Relaxed structures from a DFT study of an adlayer of C2H4 on Si-terminated MnP-type RhSi(011) (axes b < a < c)

They can include metastable forms and reference structures, such as a clean host or a free molecule. Learned potentials proposed many of the starting structures, and made any amorphous part.

A slab (C18H36Rh48Si48), relaxed in rev-vdW-DF2 with the first 48 atoms held:
150
Lattice="13.2151 0 0 -5.5688 11.9845 0 0 0 22.5" pbc="T T F"
Si 12.645 1.027 6
Si 5.431 1.414 6
Si 7.949 4.023 6
Si 0.735 4.41 6
Si 3.253 7.019 6
Si 9.255 7.406 6
Si -1.443 10.016 6
Si 4.559 10.403 6
Rh 10.353 0.718 6.726
Rh 1.421 2.201 6.726
Rh 5.657 3.714 6.726
Rh 9.94 5.197 6.726
Rh 0.961 6.71 6.726
Rh 5.244 8.194 6.726
Rh -3.735 9.707 6.726
Rh 0.548 11.19 6.726
Rh 3.475 0.243 6.992
Rh 7.711 1.756 6.992
Rh -1.221 3.239 6.992
Rh 3.015 4.752 6.992
Rh 7.298 6.235 6.992
Rh -1.681 7.748 6.992
Rh 2.602 9.231 6.992
Rh 6.838 10.744 6.992
Si 3.701 2.543 7.718
Si 9.702 2.93 7.718
Si -0.995 5.539 7.718
Si 5.006 5.926 7.718
Si 7.524 8.535 7.718
Si 0.31 8.922 7.718
Si 2.828 11.531 7.718
Si -4.386 11.918 7.718
Si 0.161 2.173 8.795
Si 6.162 2.559 8.795
Si 8.68 5.169 8.795
Si 1.466 5.556 8.795
Si 3.984 8.165 8.795
Si -3.23 8.552 8.795
Si -0.712 11.161 8.795
Si 5.289 11.548 8.795
Rh 6.848 0.35 9.521
Rh 11.084 1.863 9.521
Rh 2.152 3.346 9.521
Rh 6.388 4.859 9.521
Rh -2.544 6.343 9.521
Rh 1.692 7.856 9.521
Rh 5.975 9.339 9.521
Rh -3.004 10.852 9.521
Rh 4.227 1.384 9.745
Rh -0.494 4.356 9.72
Rh -0.953 8.933 9.669
Rh 7.557 11.892 9.739
Rh 8.437 2.928 9.761
Rh 3.765 5.953 9.808
Rh 8.062 7.397 9.848
Rh 3.337 10.366 9.764
Si -0.273 6.718 10.346
Si 1.951 1.052 10.432
Si 9.091 0.718 10.464
Si 4.408 3.722 10.462
Si 10.442 4.078 10.526
Si 5.803 7.059 10.536
Si 8.249 9.694 10.545
Si 1.058 10.043 10.497
Si 5.636 0.361 11.638
Si 11.593 0.805 11.616
Si 0.948 3.353 11.614
Si 6.943 3.825 11.649
Si 4.734 9.345 11.634
Si -2.487 9.762 11.629
Si 9.444 6.403 11.693
Si 2.218 6.779 11.672
Rh -1.727 7.543 12
Rh 0.289 5.536 12.23
Rh 3.333 0.08 12.292
Rh 0.657 1.109 12.331
Rh 7.62 1.593 12.304
Rh -1.354 3.105 12.313
Rh 2.908 4.542 12.31
Rh 6.728 10.588 12.288
Rh 4.974 2.572 12.366
Rh 2.432 9.055 12.416
Rh -0.202 10.067 12.432
Rh 4.083 11.576 12.401
Rh 9.236 4.176 12.511
Rh 7.133 6.06 12.471
Rh 4.432 7.089 12.518
Rh 8.818 8.578 12.672
Si 9.868 1.917 13.214
Si 2.686 2.249 13.154
Si 5.103 4.86 13.244
Si 0.292 7.778 13.248
Si -4.253 10.964 13.24
Si 1.787 11.262 13.215
Si -1.842 5.421 13.288
Si 6.469 8.327 13.328
H -0.54 1.524 14.42
C 7.006 1.469 14.428
C 12.037 2.425 14.402
H 7.791 4.163 14.408
C 2.342 4.354 14.442
H 9.356 6.463 14.426
H -2.262 8.396 14.441
C 6.102 10.677 14.378
H 5.039 10.99 14.423
H 5.938 1.75 14.474
H 1.301 4.697 14.517
C 7.177 5.078 14.5
C 3.61 7.538 14.539
C 2.962 8.842 14.534
C -2.162 11.673 14.453
H -1.618 10.724 14.595
H 2.903 6.721 14.684
C 9.028 7.467 14.684
C -3.311 8.531 14.695
H 3.609 9.677 14.818
C 7.208 0.037 14.939
H 3.991 0.485 14.935
C 10.64 2.09 14.94
C 2.485 2.908 14.912
H -0.65 3.219 14.943
H 6.68 11.466 14.878
C -3.614 11.56 14.94
H 7.58 2.225 14.978
C 5.77 4.738 14.993
H 2.989 5.036 15
C -0.095 7.115 15.048
C 6.295 9.286 14.986
H 1.523 0.575 15.087
C -1.174 5.973 15.069
H 2.01 8.898 15.078
H 7.691 5.774 15.156
H 4.498 7.433 15.17
H 8.124 7.529 15.286
H -3.554 9.391 15.303
H 10.19 2.964 15.441
H 1.634 2.55 15.509
H 3.412 2.757 15.488
H 5.684 3.777 15.519
H -0.736 5.073 15.534
H 0.838 6.75 15.509
H 7.26 9.254 15.514
H 2.598 11.922 15.474
H 10.606 1.228 15.626
H 5.372 5.538 15.637
H 0.831 11.651 15.59
H -2.018 6.263 15.712
H -0.43 7.965 15.671
H 5.517 9.008 15.713
H -3.754 11.012 15.887

A slab (C20H40Rh48Si48), relaxed in rev-vdW-DF2 with the first 48 atoms held:
156
Lattice="13.2151 0 0 -5.5688 11.9845 0 0 0 22.5" pbc="T T F"
Si 12.645 1.027 6
Si 5.431 1.414 6
Si 7.949 4.023 6
Si 0.735 4.41 6
Si 3.253 7.019 6
Si 9.255 7.406 6
Si -1.443 10.016 6
Si 4.559 10.403 6
Rh 10.353 0.718 6.726
Rh 1.421 2.201 6.726
Rh 5.657 3.714 6.726
Rh 9.94 5.197 6.726
Rh 0.961 6.71 6.726
Rh 5.244 8.194 6.726
Rh -3.735 9.707 6.726
Rh 0.548 11.19 6.726
Rh 3.475 0.243 6.992
Rh 7.711 1.756 6.992
Rh -1.221 3.239 6.992
Rh 3.015 4.752 6.992
Rh 7.298 6.235 6.992
Rh -1.681 7.748 6.992
Rh 2.602 9.231 6.992
Rh 6.838 10.744 6.992
Si 3.701 2.543 7.718
Si 9.702 2.93 7.718
Si -0.995 5.539 7.718
Si 5.006 5.926 7.718
Si 7.524 8.535 7.718
Si 0.31 8.922 7.718
Si 2.828 11.531 7.718
Si -4.386 11.918 7.718
Si 0.161 2.173 8.795
Si 6.162 2.559 8.795
Si 8.68 5.169 8.795
Si 1.466 5.556 8.795
Si 3.984 8.165 8.795
Si -3.23 8.552 8.795
Si -0.712 11.161 8.795
Si 5.289 11.548 8.795
Rh 6.848 0.35 9.521
Rh 11.084 1.863 9.521
Rh 2.152 3.346 9.521
Rh 6.388 4.859 9.521
Rh -2.544 6.343 9.521
Rh 1.692 7.856 9.521
Rh 5.975 9.339 9.521
Rh -3.004 10.852 9.521
Rh 4.183 1.35 9.747
Rh 3.742 5.93 9.683
Rh 8.006 7.343 9.747
Rh 7.566 11.923 9.683
Rh 8.451 2.942 9.786
Rh -0.439 4.42 9.754
Rh -0.941 8.935 9.786
Rh 3.385 10.412 9.754
Si 4.422 3.714 10.364
Si 10.49 4.081 10.425
Si 8.245 9.706 10.364
Si 1.098 10.073 10.425
Si 9.117 0.735 10.498
Si -0.275 6.727 10.498
Si 1.872 1.06 10.661
Si 5.694 7.053 10.662
Si 5.614 0.297 11.637
Si 9.437 6.29 11.637
Si 11.729 0.773 11.669
Si 0.952 3.303 11.672
Si 6.888 3.765 11.661
Si 2.338 6.765 11.67
Si 4.776 9.296 11.673
Si -2.505 9.757 11.66
Rh 3.001 4.541 12.044
Rh 6.824 10.535 12.045
Rh -1.427 3.092 12.139
Rh 2.397 9.085 12.138
Rh 4.99 2.504 12.243
Rh 8.812 8.497 12.243
Rh 7.617 1.482 12.302
Rh -1.775 7.474 12.302
Rh 9.103 4.034 12.447
Rh 0.318 5.476 12.429
Rh -0.289 10.026 12.447
Rh 4.141 11.468 12.429
Rh 3.315 0.06 12.466
Rh 7.137 6.052 12.466
Rh 0.76 1.208 12.89
Rh 4.583 7.203 12.892
Si 9.896 1.884 13.197
Si -1.997 5.164 13.227
Si 0.504 7.876 13.196
Si 1.827 11.156 13.227
Si 2.887 2.432 13.336
Si 4.999 4.796 13.339
Si 6.711 8.425 13.337
Si -4.391 10.787 13.339
C 7.038 1.28 14.423
H 5.986 1.583 14.432
H 2.047 5.498 14.448
C -2.357 7.272 14.422
H -3.409 7.573 14.43
H 5.872 11.492 14.447
H 7.477 3.639 14.53
C 8.252 4.397 14.454
C 0.998 5.796 14.481
H -1.912 9.631 14.531
C -1.138 10.39 14.454
C 4.822 11.789 14.481
H -0.901 2.671 14.647
C 7.698 5.736 14.552
C -1.692 11.729 14.552
H 2.924 8.667 14.652
C 0.124 2.327 14.76
C 3.948 8.321 14.764
H 4.578 0.523 14.86
H 0.844 3.126 14.91
H 8.399 6.514 14.861
H 4.67 9.118 14.915
C 10.191 1.223 14.962
H 7.627 2.022 14.964
H 0.395 5.037 14.991
C -2.192 5.859 14.972
C 0.798 7.215 14.96
H -1.768 8.014 14.963
H 4.22 11.029 14.991
C 1.633 11.851 14.972
C 3.413 3.075 15.105
C 4.736 3.908 15.066
H 9.127 4.152 15.066
H 6.767 5.809 15.125
C 7.237 9.068 15.106
C 8.561 9.9 15.067
H -0.262 10.146 15.065
H -2.623 11.801 15.126
C 0.423 1.028 15.151
C 4.245 7.02 15.152
H 5.592 3.245 15.251
H -3.799 9.236 15.252
H 12.839 0.33 15.395
H 3.444 6.324 15.395
H 11.039 1.642 15.515
H 2.603 3.717 15.489
H 1.646 7.634 15.514
H 6.428 9.712 15.488
H 1.383 0.823 15.628
H 9.298 1.343 15.587
H 10.184 5.531 15.595
H -1.28 5.748 15.569
H 5.204 6.814 15.629
H -0.095 7.336 15.585
H 0.795 11.524 15.597
H 2.545 11.739 15.568
H 3.512 2.249 15.832
H 7.335 8.243 15.833
H 4.737 4.624 15.904
H -4.652 10.616 15.904

A slab (C20H40Rh48Si48), relaxed in rev-vdW-DF2 with the first 48 atoms held:
156
Lattice="13.2151 0 0 -5.5688 11.9845 0 0 0 22.5" pbc="T T F"
Si 12.645 1.027 6
Si 5.431 1.414 6
Si 7.949 4.023 6
Si 0.735 4.41 6
Si 3.253 7.019 6
Si 9.255 7.406 6
Si -1.443 10.016 6
Si 4.559 10.403 6
Rh 10.353 0.718 6.726
Rh 1.421 2.201 6.726
Rh 5.657 3.714 6.726
Rh 9.94 5.197 6.726
Rh 0.961 6.71 6.726
Rh 5.244 8.194 6.726
Rh -3.735 9.707 6.726
Rh 0.548 11.19 6.726
Rh 3.475 0.243 6.992
Rh 7.711 1.756 6.992
Rh -1.221 3.239 6.992
Rh 3.015 4.752 6.992
Rh 7.298 6.235 6.992
Rh -1.681 7.748 6.992
Rh 2.602 9.231 6.992
Rh 6.838 10.744 6.992
Si 3.701 2.543 7.718
Si 9.702 2.93 7.718
Si -0.995 5.539 7.718
Si 5.006 5.926 7.718
Si 7.524 8.535 7.718
Si 0.31 8.922 7.718
Si 2.828 11.531 7.718
Si -4.386 11.918 7.718
Si 0.161 2.173 8.795
Si 6.162 2.559 8.795
Si 8.68 5.169 8.795
Si 1.466 5.556 8.795
Si 3.984 8.165 8.795
Si -3.23 8.552 8.795
Si -0.712 11.161 8.795
Si 5.289 11.548 8.795
Rh 6.848 0.35 9.521
Rh 11.084 1.863 9.521
Rh 2.152 3.346 9.521
Rh 6.388 4.859 9.521
Rh -2.544 6.343 9.521
Rh 1.692 7.856 9.521
Rh 5.975 9.339 9.521
Rh -3.004 10.852 9.521
Rh 3.747 5.935 9.687
Rh 7.569 11.923 9.685
Rh 4.185 1.356 9.754
Rh 8.439 2.934 9.757
Rh -0.44 4.426 9.754
Rh 8 7.333 9.785
Rh -0.938 8.941 9.792
Rh 3.386 10.41 9.757
Si 4.423 3.72 10.371
Si 10.473 4.074 10.426
Si 8.244 9.71 10.378
Si 1.1 10.075 10.436
Si 9.117 0.737 10.481
Si -0.276 6.734 10.496
Si 1.872 1.065 10.656
Si 5.704 7.025 10.715
Si 5.609 0.322 11.627
Si 9.441 6.332 11.648
Si 11.732 0.775 11.656
Si 0.959 3.311 11.669
Si 6.896 3.817 11.651
Si 2.345 6.787 11.671
Si 4.78 9.303 11.679
Si -2.505 9.77 11.666
Rh 2.993 4.556 12.046
Rh -1.409 3.088 12.127
Rh 6.821 10.545 12.053
Rh 2.397 9.106 12.165
Rh 7.626 1.534 12.265
Rh 5 2.539 12.262
Rh -1.77 7.495 12.305
Rh 8.807 8.521 12.272
Rh 9.182 4.066 12.41
Rh 0.321 5.486 12.425
Rh 4.128 11.484 12.42
Rh 3.316 0.074 12.465
Rh -0.286 10.051 12.46
Rh 7.164 6.058 12.679
Rh 0.756 1.212 12.88
Rh 4.589 7.221 12.93
Si 9.911 1.885 13.156
Si -1.958 5.175 13.205
Si 0.5 7.894 13.201
Si 1.819 11.213 13.223
Si 2.877 2.441 13.334
Si -4.383 10.811 13.348
Si 4.936 4.803 13.386
Si 6.707 8.467 13.395
C 7.035 1.41 14.379
H 5.979 1.71 14.39
C 7.866 4.713 14.393
C -2.389 7.25 14.422
H -3.438 7.561 14.405
H 5.845 11.536 14.441
H 7.123 3.941 14.549
H 8.911 4.343 14.452
H 2.005 5.487 14.468
C 0.96 5.799 14.491
C -1.102 10.403 14.479
C -1.679 11.736 14.55
C 4.795 11.826 14.478
H -0.933 2.661 14.629
H 2.9 8.746 14.627
H -1.86 9.629 14.581
C 0.096 2.333 14.74
H 4.582 0.545 14.841
C 7.591 6.02 14.833
C 3.908 8.366 14.786
C 10.17 1.266 14.944
H 7.618 2.166 14.913
H 0.803 3.144 14.879
C 1.617 11.983 14.943
H 0.346 5.05 15.003
C -2.235 5.828 14.955
C 0.77 7.223 14.964
H -1.809 7.987 14.98
H 4.651 9.135 14.976
H 4.195 11.071 14.997
C 0.414 1.04 15.141
C 3.344 3.069 15.121
C 4.644 3.933 15.123
H 8.409 6.68 15.109
C 7.194 9.199 15.141
C 8.568 9.941 15.083
H -0.218 10.191 15.093
H -2.607 11.806 15.128
C 4.141 7.055 15.177
H -3.832 9.221 15.241
H 12.838 0.336 15.393
H 5.499 3.284 15.357
H 6.672 6.186 15.39
H 3.311 6.38 15.373
H 6.416 9.92 15.438
H 11.016 1.684 15.501
H 2.512 3.685 15.498
H 10.119 5.457 15.525
H 1.615 7.638 15.525
H 2.524 11.867 15.547
H 1.377 0.853 15.619
H 9.27 1.407 15.553
H -1.351 5.717 15.595
H -0.128 7.353 15.58
H 0.774 11.674 15.572
H 5.059 6.821 15.712
H 3.448 2.233 15.836
H 4.597 4.663 15.946
H 7.214 8.438 15.94
H -4.579 10.65 15.924

A slab (C20H40Rh48Si48), relaxed in rev-vdW-DF2 with the first 48 atoms held:
156
Lattice="13.2151 0 0 -5.5688 11.9845 0 0 0 22.5" pbc="T T F"
Si 12.645 1.027 6
Si 5.431 1.414 6
Si 7.949 4.023 6
Si 0.735 4.41 6
Si 3.253 7.019 6
Si 9.255 7.406 6
Si -1.443 10.016 6
Si 4.559 10.403 6
Rh 10.353 0.718 6.726
Rh 1.421 2.201 6.726
Rh 5.657 3.714 6.726
Rh 9.94 5.197 6.726
Rh 0.961 6.71 6.726
Rh 5.244 8.194 6.726
Rh -3.735 9.707 6.726
Rh 0.548 11.19 6.726
Rh 3.475 0.243 6.992
Rh 7.711 1.756 6.992
Rh -1.221 3.239 6.992
Rh 3.015 4.752 6.992
Rh 7.298 6.235 6.992
Rh -1.681 7.748 6.992
Rh 2.602 9.231 6.992
Rh 6.838 10.744 6.992
Si 3.701 2.543 7.718
Si 9.702 2.93 7.718
Si -0.995 5.539 7.718
Si 5.006 5.926 7.718
Si 7.524 8.535 7.718
Si 0.31 8.922 7.718
Si 2.828 11.531 7.718
Si -4.386 11.918 7.718
Si 0.161 2.173 8.795
Si 6.162 2.559 8.795
Si 8.68 5.169 8.795
Si 1.466 5.556 8.795
Si 3.984 8.165 8.795
Si -3.23 8.552 8.795
Si -0.712 11.161 8.795
Si 5.289 11.548 8.795
Rh 6.848 0.35 9.521
Rh 11.084 1.863 9.521
Rh 2.152 3.346 9.521
Rh 6.388 4.859 9.521
Rh -2.544 6.343 9.521
Rh 1.692 7.856 9.521
Rh 5.975 9.339 9.521
Rh -3.004 10.852 9.521
Rh 4.176 1.342 9.742
Rh 8.031 7.351 9.73
Rh 7.567 11.926 9.685
Rh 8.443 2.939 9.773
Rh -0.447 4.415 9.756
Rh 3.78 5.974 9.753
Rh -0.939 8.934 9.799
Rh 3.37 10.394 9.791
Si 4.411 3.707 10.352
Si 10.474 4.085 10.414
Si 8.254 9.718 10.369
Si 9.11 0.734 10.495
Si -0.299 6.721 10.506
Si 5.785 7.069 10.537
Si 1.102 10.052 10.491
Si 1.875 1.049 10.665
Si 5.598 0.275 11.626
Si 6.862 3.757 11.644
Si 9.43 6.297 11.637
Si 2.196 6.727 11.638
Si 11.707 0.776 11.672
Si 0.9 3.277 11.665
Si 4.756 9.322 11.683
Si -2.508 9.747 11.67
Rh 2.923 4.486 12.012
Rh 6.795 10.538 12.026
Rh 11.75 3.091 12.128
Rh 4.966 2.491 12.235
Rh 8.791 8.502 12.246
Rh 7.59 1.502 12.289
Rh -1.805 7.47 12.327
Rh 9.068 4.053 12.429
Rh 0.256 5.449 12.445
Rh 7.098 6.072 12.418
Rh 2.47 9.008 12.402
Rh 4.126 11.513 12.444
Rh 3.308 0.039 12.463
Rh 4.415 7.02 12.539
Rh -0.283 10.001 12.474
Rh 0.741 1.185 12.889
Si 9.864 1.918 13.193
Si -2.051 5.152 13.243
Si 6.629 8.383 13.244
Si 1.806 11.202 13.229
Si 2.862 2.441 13.338
Si 4.937 4.747 13.261
Si 0.449 7.842 13.265
Si -4.455 10.763 13.359
C 7 1.356 14.414
H 5.952 1.684 14.447
C 8.097 4.464 14.41
C -2.441 7.256 14.433
H -3.493 7.558 14.415
C 3.318 8.814 14.45
H 7.32 3.707 14.454
H 1.94 5.418 14.512
C 0.89 5.725 14.517
C 7.564 5.803 14.536
H 4.05 9.612 14.529
C -1.125 10.36 14.494
H 5.858 11.617 14.46
C -1.688 11.7 14.547
C 4.806 11.899 14.515
H -0.895 2.662 14.641
C 3.959 7.511 14.597
H -1.899 9.601 14.588
H 4.579 0.503 14.834
C 0.127 2.313 14.755
H 7.609 2.091 14.942
H 0.851 3.109 14.893
H 8.268 6.565 14.876
H 3.307 6.689 14.907
C 10.157 1.338 14.975
H 8.978 4.195 15.001
H 0.269 4.965 15.002
C -2.292 5.841 14.983
C 0.69 7.134 15.021
H -1.867 7.997 14.992
C 7.042 9.043 15.035
C 1.596 11.925 14.961
C 3.41 3.074 15.113
C 4.61 4.082 15.064
H 6.606 5.892 15.064
H 2.44 9.025 15.072
C 8.389 9.852 15.065
H -0.259 10.14 15.129
H 4.238 11.16 15.088
H -2.62 11.784 15.117
C 0.417 1.015 15.157
H 4.891 7.508 15.18
H -3.994 9.167 15.283
H 6.211 9.701 15.336
H 12.825 0.334 15.418
H 5.518 3.594 15.45
H 10.998 1.783 15.518
H 1.378 0.804 15.629
H 9.262 1.45 15.599
H 2.554 3.568 15.598
H 10.067 5.512 15.583
H -1.397 5.726 15.606
H -0.216 7.255 15.626
H 1.531 7.517 15.608
H 0.76 11.596 15.588
H 2.509 11.821 15.559
H 4.41 4.93 15.742
H 3.667 2.22 15.761
H 7.084 8.238 15.789
H -4.852 10.558 15.911

A slab (C22H44Rh48Si48), relaxed in rev-vdW-DF2 with the first 48 atoms held:
162
Lattice="13.2151 0 0 -5.5688 11.9845 0 0 0 22.5" pbc="T T F"
Si 12.645 1.027 6
Si 5.431 1.414 6
Si 7.949 4.023 6
Si 0.735 4.41 6
Si 3.253 7.019 6
Si 9.255 7.406 6
Si -1.443 10.016 6
Si 4.559 10.403 6
Rh 10.353 0.718 6.726
Rh 1.421 2.201 6.726
Rh 5.657 3.714 6.726
Rh 9.94 5.197 6.726
Rh 0.961 6.71 6.726
Rh 5.244 8.194 6.726
Rh -3.735 9.707 6.726
Rh 0.548 11.19 6.726
Rh 3.475 0.243 6.992
Rh 7.711 1.756 6.992
Rh -1.221 3.239 6.992
Rh 3.015 4.752 6.992
Rh 7.298 6.235 6.992
Rh -1.681 7.748 6.992
Rh 2.602 9.231 6.992
Rh 6.838 10.744 6.992
Si 3.701 2.543 7.718
Si 9.702 2.93 7.718
Si -0.995 5.539 7.718
Si 5.006 5.926 7.718
Si 7.524 8.535 7.718
Si 0.31 8.922 7.718
Si 2.828 11.531 7.718
Si -4.386 11.918 7.718
Si 0.161 2.173 8.795
Si 6.162 2.559 8.795
Si 8.68 5.169 8.795
Si 1.466 5.556 8.795
Si 3.984 8.165 8.795
Si -3.23 8.552 8.795
Si -0.712 11.161 8.795
Si 5.289 11.548 8.795
Rh 6.848 0.35 9.521
Rh 11.084 1.863 9.521
Rh 2.152 3.346 9.521
Rh 6.388 4.859 9.521
Rh -2.544 6.343 9.521
Rh 1.692 7.856 9.521
Rh 5.975 9.339 9.521
Rh -3.004 10.852 9.521
Rh 8.473 2.976 9.74
Rh -0.953 8.896 9.731
Rh 3.312 10.346 9.735
Rh 7.561 11.925 9.747
Rh 4.25 1.419 9.77
Rh -0.484 4.378 9.822
Rh 3.761 5.959 9.756
Rh 8.043 7.362 9.752
Si 9.118 0.728 10.366
Si 1.943 1.078 10.428
Si 4.411 3.742 10.441
Si 8.228 9.694 10.402
Si -0.286 6.724 10.509
Si 5.785 7.062 10.479
Si 10.493 4.022 10.583
Si 1.006 10.049 10.648
Si 6.883 3.743 11.63
Si 9.462 6.318 11.62
Si 2.162 6.752 11.65
Si 4.751 9.311 11.605
Si -2.249 9.77 11.633
Si 5.646 0.321 11.699
Si 11.566 0.867 11.717
Si 0.789 3.397 11.667
Rh 7.648 1.523 12.034
Rh 2.919 4.497 12.13
Rh 3.295 0.121 12.215
Rh 4.106 11.518 12.248
Rh -1.764 7.585 12.318
Rh 8.819 8.566 12.331
Rh 6.739 10.555 12.253
Rh 0.641 1.094 12.412
Rh 4.959 2.481 12.42
Rh 7.138 6.051 12.366
Rh 2.489 9.066 12.406
Rh 9.089 4.043 12.533
Rh 0.211 5.491 12.505
Rh 4.415 7.035 12.466
Rh 11.771 3.038 12.842
Si -4.179 10.863 12.811
Si 2.659 2.308 12.944
Rh -0.089 10.219 12.916
Si 5.078 4.865 13.212
Si 6.543 8.273 13.162
Si 9.63 1.762 13.343
Si -2.091 5.32 13.331
Si 0.507 7.898 13.319
Si 1.991 11.456 13.341
C -2.466 7.625 14.396
H -3.514 7.984 14.408
C 6.417 10.517 14.42
C 8.291 4.468 14.549
C 7.7 5.804 14.476
C 3.889 7.466 14.537
C 3.3 8.802 14.457
C -0.229 2.346 14.624
C 5.283 2.68 14.578
H 1.915 5.256 14.578
C 0.88 5.616 14.563
H 4.029 9.602 14.601
H 5.391 10.859 14.591
H 6.319 2.366 14.728
H 0.711 2.897 14.696
H 7.57 3.667 14.722
H 8.391 6.614 14.714
H -0.149 1.26 14.755
H 3.196 6.664 14.799
H -2.254 10.44 14.776
C -1.256 10.882 14.779
H -1.228 11.971 14.812
H -1.878 8.379 14.921
C 6.635 9.078 14.889
H 7.096 11.238 14.894
H 4.613 1.943 15.042
C 11.805 2.992 15.04
C 5.018 4.117 14.974
H 6.759 5.949 15.019
C -2.368 6.22 14.984
C 0.746 7.049 15.021
C 8.024 0.088 15.121
C 9.221 1.08 15.118
H 0.259 4.907 15.122
H 4.818 7.372 15.108
H 2.408 8.984 15.065
H 9.171 4.346 15.188
H 7.675 8.946 15.235
C -0.172 10.127 15.206
H 3.98 4.263 15.313
H -1.342 4.004 15.44
H 7.128 0.586 15.532
H 10.117 0.571 15.512
H 11 2.413 15.479
H 9.994 5.945 15.615
H -1.476 6.102 15.612
H -0.157 7.202 15.623
H 1.584 7.405 15.634
H -0.334 9.119 15.578
H 0.716 10.609 15.603
H 5.969 8.77 15.709
H 9.012 1.92 15.804
H 5.694 4.505 15.752
H 2.676 11.227 15.795
H 2.12 0.003 16.201
H 2.413 2.446 16.389
H -3.219 9.598 16.826
C -4.18 11.49 16.843
H 0.562 0.12 17.206
C -4.056 10.206 17.178
C 2.522 3.064 17.285
H 0.487 3.643 17.38
H 3.525 3.123 17.714
C 1.486 3.709 17.817
H 8.431 9.71 17.822
H 1.593 4.327 18.711

A slab (C22H44Rh48Si48), relaxed in rev-vdW-DF2 with the first 48 atoms held:
162
Lattice="13.2151 0 0 -5.5688 11.9845 0 0 0 22.5" pbc="T T F"
Si 12.645 1.027 6
Si 5.431 1.414 6
Si 7.949 4.023 6
Si 0.735 4.41 6
Si 3.253 7.019 6
Si 9.255 7.406 6
Si -1.443 10.016 6
Si 4.559 10.403 6
Rh 10.353 0.718 6.726
Rh 1.421 2.201 6.726
Rh 5.657 3.714 6.726
Rh 9.94 5.197 6.726
Rh 0.961 6.71 6.726
Rh 5.244 8.194 6.726
Rh -3.735 9.707 6.726
Rh 0.548 11.19 6.726
Rh 3.475 0.243 6.992
Rh 7.711 1.756 6.992
Rh -1.221 3.239 6.992
Rh 3.015 4.752 6.992
Rh 7.298 6.235 6.992
Rh -1.681 7.748 6.992
Rh 2.602 9.231 6.992
Rh 6.838 10.744 6.992
Si 3.701 2.543 7.718
Si 9.702 2.93 7.718
Si -0.995 5.539 7.718
Si 5.006 5.926 7.718
Si 7.524 8.535 7.718
Si 0.31 8.922 7.718
Si 2.828 11.531 7.718
Si -4.386 11.918 7.718
Si 0.161 2.173 8.795
Si 6.162 2.559 8.795
Si 8.68 5.169 8.795
Si 1.466 5.556 8.795
Si 3.984 8.165 8.795
Si -3.23 8.552 8.795
Si -0.712 11.161 8.795
Si 5.289 11.548 8.795
Rh 6.848 0.35 9.521
Rh 11.084 1.863 9.521
Rh 2.152 3.346 9.521
Rh 6.388 4.859 9.521
Rh -2.544 6.343 9.521
Rh 1.692 7.856 9.521
Rh 5.975 9.339 9.521
Rh -3.004 10.852 9.521
Rh 8.472 2.974 9.737
Rh 8.035 7.356 9.747
Rh 3.345 10.355 9.714
Rh 7.558 11.92 9.745
Rh 4.227 1.401 9.781
Rh 3.745 5.933 9.827
Rh -0.922 8.933 9.793
Rh -0.471 4.387 9.899
Si 9.131 0.733 10.361
Si 1.937 1.097 10.443
Si 8.195 9.688 10.384
Si 4.373 3.735 10.516
Si -0.287 6.718 10.523
Si 5.774 7.056 10.493
Si 1.107 10.063 10.478
Si 10.483 4.037 10.569
Si 5.612 0.347 11.628
Si 6.872 3.741 11.606
Si 9.45 6.294 11.613
Si 4.754 9.295 11.61
Si -2.422 9.696 11.555
Si 11.57 0.878 11.71
Si 0.877 3.396 11.737
Si 2.196 6.714 11.686
Rh 7.618 1.509 11.992
Rh 3.292 0.003 12.293
Rh -1.827 7.569 12.32
Rh 8.757 8.546 12.322
Rh 2.475 9.055 12.34
Rh 6.704 10.562 12.279
Rh 4.097 11.53 12.251
Rh 0.667 1.086 12.389
Rh 4.954 2.459 12.423
Rh 2.896 4.469 12.422
Rh 7.155 6.033 12.368
Rh 9.082 3.993 12.53
Rh 4.438 7.013 12.518
Rh -0.228 10.126 12.478
Rh 0.218 5.605 12.561
Rh -1.407 3.078 12.757
Si -4.248 10.85 12.776
Si 2.721 2.139 13.234
Si 6.508 8.259 13.185
Si 1.897 11.37 13.201
Si 5.16 4.838 13.308
Si 0.426 7.997 13.264
Si 9.508 1.693 13.4
Si -2.115 5.333 13.351
H 6.698 2.349 14.414
C -2.522 7.661 14.371
H -3.586 7.972 14.36
C 3.343 8.864 14.387
C -2.231 11.249 14.397
C 5.637 2.601 14.476
C 8.434 4.49 14.545
C 7.802 5.814 14.45
H 4.101 9.647 14.461
C 6.449 10.523 14.459
C -0.848 10.792 14.492
C 2.386 3.923 14.594
H 1.332 4.132 14.564
C 3.889 7.518 14.57
H -2.958 10.449 14.64
H 0.344 2.361 14.681
C -0.569 2.942 14.738
H 1.757 5.976 14.662
C 0.706 6.207 14.687
H 8.481 6.639 14.651
H 5.435 10.884 14.666
H 11.53 1.129 14.843
C 11.447 2.216 14.814
H 7.749 3.677 14.772
H -0.194 11.596 14.823
H 3.167 6.777 14.914
H -1.981 8.467 14.873
C 6.651 9.075 14.908
H 7.157 11.23 14.915
H 3.082 0.168 14.96
H 5.114 1.786 14.991
C 5.409 3.996 15.023
H 6.887 5.959 15.037
C -2.375 6.279 15.006
H 2.472 9.129 14.987
C 2.181 11.946 15.027
C 8.936 0.947 15.129
C 2.6 2.508 15.075
H 2.937 4.703 15.12
C 0.508 7.624 15.117
H -0.674 9.874 15.069
H 9.318 4.416 15.186
H 0.138 5.455 15.236
H 4.806 7.439 15.161
H 7.694 8.921 15.234
H -0.508 3.888 15.274
H 6.841 0.46 15.388
H 10.645 2.654 15.414
H 9.795 0.433 15.586
H 3.53 2.344 15.625
H 4.501 4.072 15.627
H -1.475 6.215 15.626
H -0.425 7.821 15.65
H 1.769 2.103 15.668
H 6.224 4.352 15.662
H 10.007 6.019 15.668
H 1.343 8.021 15.703
H 5.997 8.776 15.743
H 2.339 11.082 15.693
H 8.682 1.779 15.813
H -4.041 11.921 17.024
H -2.684 9.85 17.09
C -4.473 10.963 17.325
C -3.743 9.849 17.361
H 7.685 10.966 17.597
H 9.046 8.891 17.666
